Relaxed structures: P63/mmc Mg(0001) on Pnma BaCu2Se2(101)

14 cells of Mg(0001) on 2 of BaCu2Se2(101), with [5-4-10] along [010]; the film is strained by +0.5% and −0.3% in the plane and +0.1% along its normal. The learned potential PET-MAD placed the film on the substrate, for up to three pairs of terminations. DFT then relaxed up to 6 Å on each side of the interface, with the rest of the substrate held and the rest of the film rigid, and the same atoms of each slab alone.

The interface (Ba32Cu64Mg70Se64), relaxed in r2SCAN+rVV10:
230
Lattice="8.3507 0 0 0 14.3544 0 0 0 53.76" pbc="T T F"
Se 1.056 13.935 6.935
Se 5.231 13.935 6.935
Se 3.129 6.117 7.248
Se 7.304 6.117 7.248
Cu 3.143 0.477 7.638
Cu 7.319 0.477 7.638
Ba 1.041 3.623 7.798
Ba 5.216 3.623 7.798
Cu 3.129 8.216 8.363
Cu 7.304 8.216 8.363
Cu 1.04 6.743 8.461
Cu 5.215 6.743 8.461
Ba 3.129 11.834 8.804
Ba 7.304 11.834 8.804
Cu 1.048 0.374 9.242
Cu 5.223 0.374 9.242
Se 1.045 9.258 9.18
Se 5.221 9.258 9.18
Se 3.131 1.86 9.655
Se 7.307 1.86 9.655
Se 1.043 5.265 10.49
Se 5.219 5.265 10.49
Cu 3.131 4.032 10.726
Cu 7.306 4.032 10.726
Se 1.043 13.001 10.982
Se 5.219 13.001 10.982
Ba 3.129 7.47 11.44
Ba 7.304 7.47 11.44
Cu 1.044 10.412 11.38
Cu 5.219 10.412 11.38
Cu 3.131 12.97 12.246
Cu 7.307 12.97 12.246
Ba 1.044 1.601 12.301
Ba 5.219 1.601 12.301
Se 3.131 10.409 12.7
Se 7.307 10.409 12.7
Cu 1.044 5.1 13.03
Cu 5.219 5.1 13.03
Se 3.131 3.861 13.257
Se 7.307 3.861 13.257
Se 1.044 7.348 14.045
Se 5.219 7.348 14.045
Se 3.131 14.252 14.354
Se 7.307 14.252 14.354
Cu 3.131 8.717 14.544
Cu 7.307 8.717 14.544
Ba 1.044 11.634 14.827
Ba 5.219 11.634 14.827
Cu 3.131 2.238 15.161
Cu 7.307 2.238 15.161
Cu 1.044 0.56 15.651
Cu 5.219 0.56 15.651
Ba 3.131 5.519 15.985
Ba 7.307 5.519 15.985
Cu 1.044 8.435 16.269
Cu 5.219 8.435 16.269
Se 1.044 2.9 16.459
Se 5.219 2.9 16.459
Se 3.131 9.804 16.768
Se 7.307 9.804 16.768
Se 1.044 13.291 17.556
Se 5.219 13.291 17.556
Cu 3.131 12.053 17.783
Cu 7.307 12.053 17.783
Se 1.044 6.743 18.113
Se 5.219 6.743 18.113
Ba 3.131 1.198 18.512
Ba 7.307 1.198 18.512
Cu 1.044 4.182 18.567
Cu 5.219 4.182 18.567
Cu 3.131 6.669 19.369
Cu 7.307 6.669 19.369
Ba 1.044 9.654 19.425
Ba 5.219 9.654 19.425
Se 3.131 4.108 19.824
Se 7.307 4.108 19.824
Cu 1.044 13.153 20.153
Cu 5.219 13.153 20.153
Se 3.131 11.915 20.381
Se 7.307 11.915 20.381
Se 1.044 1.047 21.169
Se 5.219 1.047 21.169
Se 3.131 7.951 21.477
Se 7.307 7.951 21.477
Cu 3.131 2.416 21.667
Cu 7.307 2.416 21.667
Ba 1.044 5.332 21.951
Ba 5.219 5.332 21.951
Cu 3.131 10.291 22.285
Cu 7.307 10.291 22.285
Cu 1.044 8.613 22.775
Cu 5.219 8.613 22.775
Ba 3.131 13.572 23.109
Ba 7.307 13.572 23.109
Cu 1.044 2.134 23.392
Cu 5.219 2.134 23.392
Se 1.044 10.953 23.583
Se 5.219 10.953 23.583
Se 3.131 3.503 23.891
Se 7.307 3.503 23.891
Se 1.044 6.99 24.679
Se 5.219 6.99 24.679
Cu 3.131 5.751 24.907
Cu 7.307 5.751 24.907
Se 1.044 0.442 25.236
Se 5.219 0.442 25.236
Ba 3.131 9.251 25.635
Ba 7.307 9.251 25.635
Cu 1.044 12.235 25.691
Cu 5.219 12.235 25.691
Cu 3.131 0.368 26.493
Cu 7.307 0.368 26.493
Ba 1.044 3.352 26.548
Ba 5.219 3.352 26.548
Se 3.131 12.161 26.947
Se 7.307 12.161 26.947
Cu 1.044 6.851 27.277
Cu 5.219 6.851 27.277
Se 3.131 5.613 27.504
Se 7.307 5.613 27.504
Se 1.044 9.1 28.292
Se 5.219 9.1 28.292
Se 3.131 1.65 28.601
Se 7.307 1.65 28.601
Cu 3.131 10.469 28.791
Cu 7.307 10.469 28.791
Ba 1.044 13.385 29.074
Ba 5.219 13.385 29.074
Cu 3.139 3.996 29.432
Cu 7.288 3.975 29.416
Cu 1.058 2.313 29.912
Cu 5.193 2.33 29.937
Ba 7.317 7.233 30.211
Ba 3.093 7.278 30.319
Cu 5.221 10.207 30.427
Cu 0.967 10.049 30.509
Se 1.053 4.635 30.739
Se 5.231 4.65 30.786
Se 7.306 11.62 30.939
Se 3.111 11.558 30.97
Se 1.059 0.705 31.849
Se 5.187 0.719 31.879
Cu 3.129 13.812 32.039
Cu 7.296 13.862 31.966
Se 5.304 8.496 32.23
Se 0.876 8.475 32.401
Ba 7.326 2.953 32.761
Cu 1.122 6.051 32.813
Ba 3.109 3.028 32.866
Cu 5.357 5.98 32.979
Ba 5.252 11.375 33.42
Ba 1.006 11.333 33.45
Se 3.2 6.027 34.09
Cu 7.19 8.378 34.069
Se 7.462 5.77 34.179
Cu 0.989 0.692 34.451
Cu 5.277 0.94 34.499
Cu 4.654 8.075 34.49
Se 7.281 13.585 34.526
Se 3.081 13.421 34.581
Mg 5.319 6.197 36.316
Mg 4.799 2.998 36.361
Mg 8.321 7.245 36.376
Mg 2.911 8.284 36.449
Mg 5.906 9.273 36.428
Mg 7.186 1.156 36.454
Mg 1.722 2.173 36.48
Mg 7.734 4.211 36.455
Mg 2.403 5.114 36.474
Mg 3.461 11.318 36.61
Mg 1.131 13.395 36.629
Mg 0.483 10.183 36.697
Mg 4.157 0.085 36.757
Mg 6.519 12.271 36.754
Mg 5.919 4.464 38.999
Mg 0.584 5.474 39.04
Mg 6.558 7.506 39.033
Mg 2.323 0.377 39.149
Mg 8.316 2.432 39.122
Mg 2.98 3.413 39.081
Mg 3.57 6.502 39.054
Mg 1.186 8.53 39.138
Mg 1.732 11.636 39.148
Mg 7.695 13.704 39.147
Mg 5.373 1.41 39.166
Mg 4.136 9.561 39.159
Mg 7.114 10.558 39.204
Mg 4.697 12.654 39.169
Mg 4.125 0.012 41.677
Mg 7.107 1.037 41.677
Mg 1.739 2.062 41.677
Mg 4.721 3.088 41.677
Mg 7.704 4.113 41.677
Mg 2.336 5.138 41.677
Mg 5.318 6.164 41.677
Mg 8.3 7.189 41.677
Mg 2.932 8.214 41.677
Mg 5.914 9.24 41.677
Mg 0.546 10.265 41.677
Mg 3.528 11.29 41.677
Mg 6.511 12.316 41.677
Mg 1.143 13.341 41.677
Mg 2.342 0.354 44.273
Mg 5.324 1.379 44.273
Mg 8.307 2.404 44.273
Mg 2.938 3.43 44.273
Mg 5.921 4.455 44.273
Mg 0.552 5.48 44.273
Mg 3.535 6.505 44.273
Mg 6.517 7.531 44.273
Mg 1.149 8.556 44.273
Mg 4.131 9.581 44.273
Mg 7.114 10.607 44.273
Mg 1.745 11.632 44.273
Mg 4.728 12.657 44.273
Mg 7.71 13.683 44.273
Mg 4.125 0.012 46.889
Mg 7.108 1.038 46.889
Mg 1.739 2.063 46.889
Mg 4.722 3.088 46.889
Mg 7.704 4.113 46.889
Mg 2.336 5.139 46.889
Mg 5.318 6.164 46.889
Mg 8.301 7.189 46.889
Mg 2.932 8.215 46.889
Mg 5.915 9.24 46.889
Mg 0.546 10.265 46.889
Mg 3.529 11.291 46.889
Mg 6.511 12.316 46.889
Mg 1.143 13.341 46.889

The strained slab of P63/mmc Mg(0001) alone (Mg70), relaxed in r2SCAN+rVV10:
70
Lattice="8.3507 0 0 0 14.3544 0 0 0 24" pbc="T T F"
Mg 4.125 0.024 6.762
Mg 7.107 1.049 6.76
Mg 1.739 2.074 6.762
Mg 4.721 3.1 6.761
Mg 7.704 4.125 6.762
Mg 2.335 5.151 6.761
Mg 5.318 6.176 6.76
Mg 8.3 7.201 6.761
Mg 2.932 8.227 6.761
Mg 5.914 9.252 6.762
Mg 0.546 10.277 6.76
Mg 3.528 11.302 6.761
Mg 6.511 12.328 6.761
Mg 1.142 13.353 6.761
Mg 2.347 0.346 9.421
Mg 5.329 1.372 9.42
Mg 8.311 2.397 9.42
Mg 2.943 3.422 9.42
Mg 5.925 4.448 9.42
Mg 0.557 5.473 9.421
Mg 3.54 6.498 9.42
Mg 6.522 7.524 9.42
Mg 1.154 8.549 9.42
Mg 4.136 9.574 9.421
Mg 7.119 10.6 9.42
Mg 1.75 11.625 9.42
Mg 4.733 12.65 9.42
Mg 7.715 13.676 9.42
Mg 4.124 0.016 11.999
Mg 7.106 1.041 11.999
Mg 1.738 2.067 11.999
Mg 4.721 3.092 11.999
Mg 7.703 4.117 11.999
Mg 2.335 5.143 11.999
Mg 5.317 6.168 11.999
Mg 8.3 7.193 11.999
Mg 2.931 8.219 11.999
Mg 5.914 9.244 11.999
Mg 0.545 10.269 11.999
Mg 3.528 11.294 11.999
Mg 6.51 12.32 11.999
Mg 1.142 13.345 11.999
Mg 2.341 0.358 14.595
Mg 5.323 1.383 14.595
Mg 8.306 2.408 14.595
Mg 2.937 3.434 14.595
Mg 5.92 4.459 14.595
Mg 0.551 5.484 14.595
Mg 3.534 6.51 14.595
Mg 6.516 7.535 14.595
Mg 1.148 8.56 14.595
Mg 4.13 9.585 14.595
Mg 7.113 10.611 14.595
Mg 1.744 11.636 14.595
Mg 4.727 12.662 14.595
Mg 7.709 13.687 14.595
Mg 4.125 0.016 17.211
Mg 7.107 1.042 17.211
Mg 1.738 2.067 17.211
Mg 4.721 3.092 17.211
Mg 7.703 4.117 17.211
Mg 2.335 5.143 17.211
Mg 5.317 6.168 17.211
Mg 8.3 7.194 17.211
Mg 2.932 8.219 17.211
Mg 5.914 9.244 17.211
Mg 0.546 10.269 17.211
Mg 3.528 11.295 17.211
Mg 6.51 12.32 17.211
Mg 1.142 13.345 17.211

The interface (Ba32Cu64Mg70Se64), relaxed in r2SCAN+rVV10:
230
Lattice="8.3507 0 0 0 14.3544 0 0 0 53.76" pbc="T T F"
Se 1.04 11.681 6.845
Se 5.216 11.681 6.845
Se 1.054 5.332 7.179
Se 5.229 5.332 7.179
Cu 3.125 10.805 7.587
Cu 7.3 10.805 7.587
Ba 3.13 13.867 8.036
Ba 7.306 13.867 8.036
Cu 1.041 3.328 8.334
Cu 5.216 3.328 8.334
Cu 3.14 5.089 8.38
Cu 7.316 5.089 8.38
Ba 1.041 7.904 8.913
Ba 5.217 7.904 8.913
Se 3.129 2.401 9.18
Se 7.305 2.401 9.18
Cu 1.042 11.436 9.406
Cu 5.217 11.436 9.406
Se 3.131 10.132 9.879
Se 7.306 10.132 9.879
Se 1.045 13.659 10.585
Se 5.221 13.659 10.585
Se 3.131 6.225 10.832
Se 7.307 6.225 10.832
Cu 3.135 0.751 11.06
Cu 7.31 0.751 11.06
Ba 1.043 3.608 11.426
Ba 5.219 3.608 11.426
Cu 3.13 8.49 11.799
Cu 7.306 8.49 11.799
Cu 1.044 6.862 12.204
Cu 5.219 6.862 12.204
Ba 3.131 11.82 12.538
Ba 7.307 11.82 12.538
Cu 1.044 0.382 12.821
Cu 5.219 0.382 12.821
Se 1.044 9.201 13.012
Se 5.219 9.201 13.012
Se 3.131 1.751 13.32
Se 7.307 1.751 13.32
Se 1.044 5.238 14.108
Se 5.219 5.238 14.108
Cu 3.131 4 14.335
Cu 7.307 4 14.335
Se 1.044 13.045 14.665
Se 5.219 13.045 14.665
Ba 3.131 7.499 15.064
Ba 7.307 7.499 15.064
Cu 1.044 10.483 15.12
Cu 5.219 10.483 15.12
Cu 3.131 12.97 15.922
Cu 7.307 12.97 15.922
Ba 1.044 1.601 15.977
Ba 5.219 1.601 15.977
Se 3.131 10.409 16.376
Se 7.307 10.409 16.376
Cu 1.044 5.1 16.706
Cu 5.219 5.1 16.706
Se 3.131 3.861 16.933
Se 7.307 3.861 16.933
Se 1.044 7.348 17.721
Se 5.219 7.348 17.721
Se 3.131 14.252 18.03
Se 7.307 14.252 18.03
Cu 3.131 8.717 18.22
Cu 7.307 8.717 18.22
Ba 1.044 11.634 18.504
Ba 5.219 11.634 18.504
Cu 3.131 2.238 18.837
Cu 7.307 2.238 18.837
Cu 1.044 0.56 19.328
Cu 5.219 0.56 19.328
Ba 3.131 5.519 19.662
Ba 7.307 5.519 19.662
Cu 1.044 8.435 19.945
Cu 5.219 8.435 19.945
Se 1.044 2.9 20.135
Se 5.219 2.9 20.135
Se 3.131 9.804 20.444
Se 7.307 9.804 20.444
Se 1.044 13.291 21.232
Se 5.219 13.291 21.232
Cu 3.131 12.053 21.459
Cu 7.307 12.053 21.459
Se 1.044 6.743 21.789
Se 5.219 6.743 21.789
Ba 3.131 1.198 22.188
Ba 7.307 1.198 22.188
Cu 1.044 4.182 22.243
Cu 5.219 4.182 22.243
Cu 3.131 6.669 23.045
Cu 7.307 6.669 23.045
Ba 1.044 9.654 23.101
Ba 5.219 9.654 23.101
Se 3.131 4.108 23.5
Se 7.307 4.108 23.5
Cu 1.044 13.153 23.83
Cu 5.219 13.153 23.83
Se 3.131 11.915 24.057
Se 7.307 11.915 24.057
Se 1.044 1.047 24.845
Se 5.219 1.047 24.845
Se 3.131 7.951 25.153
Se 7.307 7.951 25.153
Cu 3.131 2.416 25.344
Cu 7.307 2.416 25.344
Ba 1.044 5.332 25.627
Ba 5.219 5.332 25.627
Cu 3.131 10.291 25.961
Cu 7.307 10.291 25.961
Cu 1.044 8.613 26.451
Cu 5.219 8.613 26.451
Ba 3.131 13.572 26.785
Ba 7.307 13.572 26.785
Cu 1.044 2.134 27.069
Cu 5.219 2.134 27.069
Se 1.044 10.953 27.259
Se 5.219 10.953 27.259
Se 3.131 3.503 27.567
Se 7.307 3.503 27.567
Se 1.044 6.99 28.355
Se 5.219 6.99 28.355
Cu 3.131 5.751 28.583
Cu 7.307 5.751 28.583
Se 1.044 0.442 28.912
Se 5.219 0.442 28.912
Ba 3.131 9.251 29.311
Ba 7.307 9.251 29.311
Cu 1.044 12.235 29.367
Cu 5.219 12.235 29.367
Cu 7.309 0.32 30.187
Cu 3.13 0.384 30.193
Ba 1.053 3.257 30.293
Ba 5.201 3.259 30.373
Se 3.136 12.147 30.623
Se 7.3 12.151 30.652
Cu 5.219 6.845 30.899
Cu 1.034 6.891 30.894
Se 3.103 5.594 31.066
Se 7.329 5.568 31.08
Se 5.234 9.059 32.044
Se 1.037 9.09 32.051
Se 3.093 1.545 32.311
Se 7.326 1.536 32.396
Cu 3.156 10.378 32.353
Cu 7.3 10.44 32.454
Ba 1.07 13.427 32.765
Ba 5.179 13.482 32.781
Cu 3.062 3.863 32.998
Cu 7.368 3.914 33.007
Ba 3.102 7.143 33.71
Ba 7.311 7.214 33.672
Se 5.189 4.583 33.922
Se 1.035 4.561 34.224
Se 3.129 11.412 34.529
Cu 0.322 2.111 34.582
Cu 5.073 9.627 34.574
Cu 1.123 9.821 34.608
Se 7.331 11.621 34.598
Cu 6.105 2.393 34.663
Mg 2.081 3.354 36.431
Mg 1.477 0.408 36.547
Mg 5.104 4.409 36.518
Mg 6.872 13.687 36.511
Mg 4.506 1.324 36.563
Mg 3.257 9.514 36.596
Mg 0.916 11.615 36.643
Mg 8.129 5.42 36.738
Mg 5.598 7.585 36.738
Mg 3.878 12.708 36.734
Mg 0.394 8.432 36.782
Mg 6.305 10.489 36.776
Mg 7.457 2.32 36.867
Mg 2.714 6.388 37.071
Mg 2.726 1.597 39.226
Mg 4.49 10.877 39.248
Mg 8.094 0.584 39.301
Mg 5.698 2.645 39.324
Mg 0.377 3.689 39.268
Mg 3.346 4.625 39.3
Mg 6.269 5.703 39.259
Mg 6.905 8.813 39.329
Mg 1.528 9.858 39.299
Mg 7.49 11.891 39.264
Mg 2.119 12.916 39.255
Mg 5.143 13.953 39.271
Mg 0.917 6.758 39.387
Mg 3.926 7.818 39.379
Mg 1.517 0.271 41.855
Mg 4.5 1.297 41.855
Mg 7.482 2.322 41.855
Mg 2.114 3.347 41.855
Mg 5.096 4.373 41.855
Mg 8.079 5.398 41.855
Mg 2.71 6.423 41.855
Mg 5.693 7.449 41.855
Mg 0.324 8.474 41.855
Mg 3.307 9.499 41.855
Mg 6.289 10.525 41.855
Mg 0.921 11.55 41.855
Mg 3.903 12.575 41.855
Mg 6.886 13.6 41.855
Mg 8.085 0.613 44.451
Mg 2.717 1.638 44.451
Mg 5.699 2.664 44.451
Mg 0.331 3.689 44.451
Mg 3.313 4.714 44.451
Mg 6.295 5.74 44.451
Mg 0.927 6.765 44.451
Mg 3.909 7.79 44.451
Mg 6.892 8.816 44.451
Mg 1.524 9.841 44.451
Mg 4.506 10.866 44.451
Mg 7.488 11.892 44.451
Mg 2.12 12.917 44.451
Mg 5.103 13.942 44.451
Mg 1.518 0.272 47.066
Mg 4.5 1.297 47.066
Mg 7.482 2.322 47.066
Mg 2.114 3.348 47.066
Mg 5.096 4.373 47.066
Mg 8.079 5.398 47.066
Mg 2.711 6.423 47.066
Mg 5.693 7.449 47.066
Mg 0.325 8.474 47.066
Mg 3.307 9.499 47.066
Mg 6.29 10.525 47.066
Mg 0.921 11.55 47.066
Mg 3.904 12.575 47.066
Mg 6.886 13.601 47.066

The interface (Ba32Cu64Mg70Se64), relaxed in r2SCAN+rVV10:
230
Lattice="8.3507 0 0 0 14.3544 0 0 0 56" pbc="T T F"
Se 1.048 4.596 7.443
Se 5.223 4.596 7.443
Cu 3.134 5.086 8.305
Cu 7.309 5.086 8.305
Ba 1.041 7.758 8.416
Ba 5.216 7.758 8.416
Se 3.13 10.173 9.049
Se 7.306 10.173 9.049
Cu 1.043 11.342 9.276
Cu 5.218 11.342 9.276
Se 1.047 13.693 9.912
Se 5.222 13.693 9.912
Se 3.133 6.285 10.457
Se 7.308 6.285 10.457
Cu 3.135 0.284 10.632
Cu 7.31 0.284 10.632
Ba 1.044 3.599 10.641
Ba 5.219 3.599 10.641
Cu 3.128 8.693 11.073
Cu 7.303 8.693 11.073
Cu 1.044 6.883 11.679
Cu 5.219 6.883 11.679
Ba 3.13 11.788 11.973
Ba 7.306 11.788 11.973
Cu 1.043 0.345 12.216
Cu 5.219 0.345 12.216
Se 1.043 9.238 12.396
Se 5.218 9.238 12.396
Se 3.132 1.825 12.548
Se 7.307 1.825 12.548
Se 1.044 5.238 13.482
Se 5.219 5.238 13.482
Cu 3.131 4 13.709
Cu 7.307 4 13.709
Se 1.044 13.045 14.039
Se 5.219 13.045 14.039
Ba 3.131 7.499 14.438
Ba 7.307 7.499 14.438
Cu 1.044 10.483 14.494
Cu 5.219 10.483 14.494
Cu 3.131 12.97 15.296
Cu 7.307 12.97 15.296
Ba 1.044 1.601 15.351
Ba 5.219 1.601 15.351
Se 3.131 10.409 15.75
Se 7.307 10.409 15.75
Cu 1.044 5.1 16.08
Cu 5.219 5.1 16.08
Se 3.131 3.861 16.307
Se 7.307 3.861 16.307
Se 1.044 7.348 17.095
Se 5.219 7.348 17.095
Se 3.131 14.252 17.404
Se 7.307 14.252 17.404
Cu 3.131 8.717 17.594
Cu 7.307 8.717 17.594
Ba 1.044 11.634 17.878
Ba 5.219 11.634 17.878
Cu 3.131 2.238 18.212
Cu 7.307 2.238 18.212
Cu 1.044 0.56 18.702
Cu 5.219 0.56 18.702
Ba 3.131 5.519 19.035
Ba 7.307 5.519 19.035
Cu 1.044 8.435 19.319
Cu 5.219 8.435 19.319
Se 1.044 2.9 19.509
Se 5.219 2.9 19.509
Se 3.131 9.804 19.818
Se 7.307 9.804 19.818
Se 1.044 13.291 20.606
Se 5.219 13.291 20.606
Cu 3.131 12.053 20.833
Cu 7.307 12.053 20.833
Se 1.044 6.743 21.163
Se 5.219 6.743 21.163
Ba 3.131 1.198 21.562
Ba 7.307 1.198 21.562
Cu 1.044 4.182 21.617
Cu 5.219 4.182 21.617
Cu 3.131 6.669 22.419
Cu 7.307 6.669 22.419
Ba 1.044 9.654 22.475
Ba 5.219 9.654 22.475
Se 3.131 4.108 22.874
Se 7.307 4.108 22.874
Cu 1.044 13.153 23.204
Cu 5.219 13.153 23.204
Se 3.131 11.915 23.431
Se 7.307 11.915 23.431
Se 1.044 1.047 24.219
Se 5.219 1.047 24.219
Se 3.131 7.951 24.527
Se 7.307 7.951 24.527
Cu 3.131 2.416 24.718
Cu 7.307 2.416 24.718
Ba 1.044 5.332 25.001
Ba 5.219 5.332 25.001
Cu 3.131 10.291 25.335
Cu 7.307 10.291 25.335
Cu 1.044 8.613 25.825
Cu 5.219 8.613 25.825
Ba 3.131 13.572 26.159
Ba 7.307 13.572 26.159
Cu 1.044 2.134 26.443
Cu 5.219 2.134 26.443
Se 1.044 10.953 26.633
Se 5.219 10.953 26.633
Se 3.131 3.503 26.942
Se 7.307 3.503 26.942
Se 1.044 6.99 27.729
Se 5.219 6.99 27.729
Cu 3.131 5.751 27.957
Cu 7.307 5.751 27.957
Se 1.044 0.442 28.286
Se 5.219 0.442 28.286
Ba 3.131 9.251 28.685
Ba 7.307 9.251 28.685
Cu 1.044 12.235 28.741
Cu 5.219 12.235 28.741
Cu 3.131 0.368 29.543
Cu 7.307 0.368 29.543
Ba 1.044 3.352 29.599
Ba 5.219 3.352 29.599
Se 3.131 12.161 29.997
Se 7.307 12.161 29.997
Cu 1.044 6.851 30.327
Cu 5.219 6.851 30.327
Se 3.131 5.613 30.554
Se 7.307 5.613 30.554
Se 1.043 9.028 31.339
Se 5.216 9.027 31.357
Se 3.14 1.539 31.696
Se 7.298 1.544 31.698
Cu 3.144 10.529 31.84
Cu 7.298 10.529 31.837
Ba 1.048 13.257 32.186
Ba 5.215 13.295 32.317
Cu 3.118 4.029 32.38
Cu 7.322 4.037 32.405
Cu 1.038 2.393 32.643
Cu 5.221 2.486 32.571
Ba 3.121 7.331 33.3
Ba 7.305 7.346 33.289
Cu 1.059 10.31 33.431
Cu 5.21 10.321 33.456
Se 1.056 4.54 33.735
Se 5.215 4.581 33.724
Se 7.319 10.992 34.276
Se 3.126 11.084 34.25
Se 1.032 0.104 35.006
Ba 3.177 2.439 35.234
Ba 7.241 2.411 35.305
Se 5.24 14.3 35.289
Cu 7.431 13.126 35.766
Cu 3.065 13.312 35.863
Cu 0.927 4.676 36.304
Cu 5.255 4.935 36.31
Se 7.362 6.317 36.25
Se 3.26 6.683 36.373
Mg 0.302 10.838 37.703
Mg 0.978 13.866 37.701
Mg 2.718 8.762 38.037
Mg 3.961 0.384 38.129
Mg 3.325 11.755 38.062
Mg 8.092 7.852 38.237
Mg 5.707 9.79 38.224
Mg 6.366 12.764 38.173
Mg 1.433 2.627 38.27
Mg 7.437 4.541 38.283
Mg 5.176 6.699 38.283
Mg 4.599 3.414 38.37
Mg 2.19 5.513 38.434
Mg 6.929 1.383 38.593
Mg 1.555 12.068 40.71
Mg 4.574 13.075 40.743
Mg 2.125 0.756 40.764
Mg 0.331 5.946 40.832
Mg 6.325 7.983 40.822
Mg 0.991 9.006 40.803
Mg 3.934 10.022 40.791
Mg 6.967 11.007 40.798
Mg 5.114 1.774 40.917
Mg 8.109 2.861 40.926
Mg 2.744 3.853 40.911
Mg 5.696 4.902 40.869
Mg 3.339 6.976 40.88
Mg 7.569 14.047 40.914
Mg 3.929 0.453 43.405
Mg 6.911 1.478 43.405
Mg 1.543 2.503 43.405
Mg 4.525 3.529 43.405
Mg 7.508 4.554 43.405
Mg 2.139 5.579 43.405
Mg 5.122 6.605 43.405
Mg 8.104 7.63 43.405
Mg 2.736 8.655 43.405
Mg 5.718 9.681 43.405
Mg 0.35 10.706 43.405
Mg 3.332 11.731 43.405
Mg 6.315 12.757 43.405
Mg 0.946 13.782 43.405
Mg 2.146 0.794 46
Mg 5.128 1.82 46
Mg 8.11 2.845 46
Mg 2.742 3.87 46
Mg 5.724 4.896 46
Mg 0.356 5.921 46
Mg 3.339 6.946 46
Mg 6.321 7.972 46
Mg 0.953 8.997 46
Mg 3.935 10.022 46
Mg 6.918 11.048 46
Mg 1.549 12.073 46
Mg 4.532 13.098 46
Mg 7.514 14.124 46
Mg 3.929 0.453 48.616
Mg 6.912 1.478 48.616
Mg 1.543 2.504 48.616
Mg 4.526 3.529 48.616
Mg 7.508 4.554 48.616
Mg 2.14 5.58 48.616
Mg 5.122 6.605 48.616
Mg 8.104 7.63 48.616
Mg 2.736 8.656 48.616
Mg 5.719 9.681 48.616
Mg 0.35 10.706 48.616
Mg 3.333 11.732 48.616
Mg 6.315 12.757 48.616
Mg 0.947 13.782 48.616
